Relaxed structures from a DFT study of gaseous BBr3(NCMe); name: (acetonitrile)tribromoboron

They can include metastable forms and fragments. An ion may have rearranged or come apart. Learned potentials proposed many of the starting structures.

The neutral form of BBr3(NCMe) (1 B, 3 Br, 2 C, 3 H and 1 N atoms, singlet), relaxed in ωB97X-D3(BJ):
10
pbc="F F F"
B -0.62 0.995 1.673
Br -2.054 -0.131 2.454
Br -1.272 2.756 1.032
Br 0.983 1.132 2.833
C 0.644 -1.033 -1.737
C 0.204 -0.326 -0.549
N -0.141 0.229 0.383
H 0.421 -0.427 -2.617
H 1.719 -1.208 -1.671
H 0.117 -1.986 -1.801

The cation of BBr3(NCMe) (1 B, 3 Br, 2 C, 3 H and 1 N atoms, charge +1, doublet), relaxed in ωB97X-D3(BJ):
10
pbc="F F F"
B -0.444 0.946 1.659
Br -2.109 0.139 2.477
Br -1.586 2.563 1.234
Br 1.078 1.194 2.785
C 0.654 -1.048 -1.768
C 0.233 -0.346 -0.575
N -0.096 0.208 0.366
H 0.649 -0.35 -2.609
H 1.662 -1.437 -1.611
H -0.041 -1.869 -1.96

The anion of BBr3(NCMe) (1 B, 3 Br, 2 C, 3 H and 1 N atoms, charge -1, doublet), relaxed in ωB97X-D3(BJ):
10
pbc="F F F"
B -0.566 0.861 1.546
Br -2.326 0.141 2.273
Br -0.863 2.794 0.949
Br 0.822 0.86 3.034
C 0.63 -0.983 -1.693
C 0.158 0.07 -0.73
N -0.098 -0.036 0.456
H -0.086 -1.074 -2.513
H 1.586 -0.68 -2.126
H 0.743 -1.953 -1.195

The neutral form of BBr2(NCMe) (1 B, 2 Br, 2 C, 3 H and 1 N atoms, doublet), relaxed in ωB97X-D3(BJ):
9
pbc="F F F"
B -0.217 1.47 -1.396
Br -0.808 3.21 -0.848
Br -0.176 1.015 -3.258
C 0.173 -1.301 1.23
C 0.662 -0.202 0.36
N 0.162 0.54 -0.448
H 0.387 -1.054 2.272
H 0.719 -2.216 0.991
H -0.901 -1.461 1.097

The cation of BBr2(NCMe) (1 B, 2 Br, 2 C, 3 H and 1 N atoms, charge +1, singlet), relaxed in ωB97X-D3(BJ):
9
pbc="F F F"
B -1.405 1.053 -1.35
Br -2.975 1.663 -0.572
Br -0.87 1.224 -3.118
C 1.189 -0.89 1.144
C 0.274 -0.205 0.262
N -0.451 0.336 -0.437
H 1.056 -1.968 1.014
H 2.212 -0.607 0.881
H 0.969 -0.606 2.176

The anion of BBr2(NCMe) (1 B, 2 Br, 2 C, 3 H and 1 N atoms, charge -1, singlet), relaxed in ωB97X-D3(BJ):
9
pbc="F F F"
B -0.845 1.116 -1.193
Br -2.028 0.384 -2.609
Br -1.225 3.007 -0.726
C 0.755 -1.017 1.094
C 1.113 -0.226 -0.16
N 0.133 0.418 -0.639
H 1.409 -0.695 1.912
H 0.983 -2.074 0.919
H -0.297 -0.913 1.402
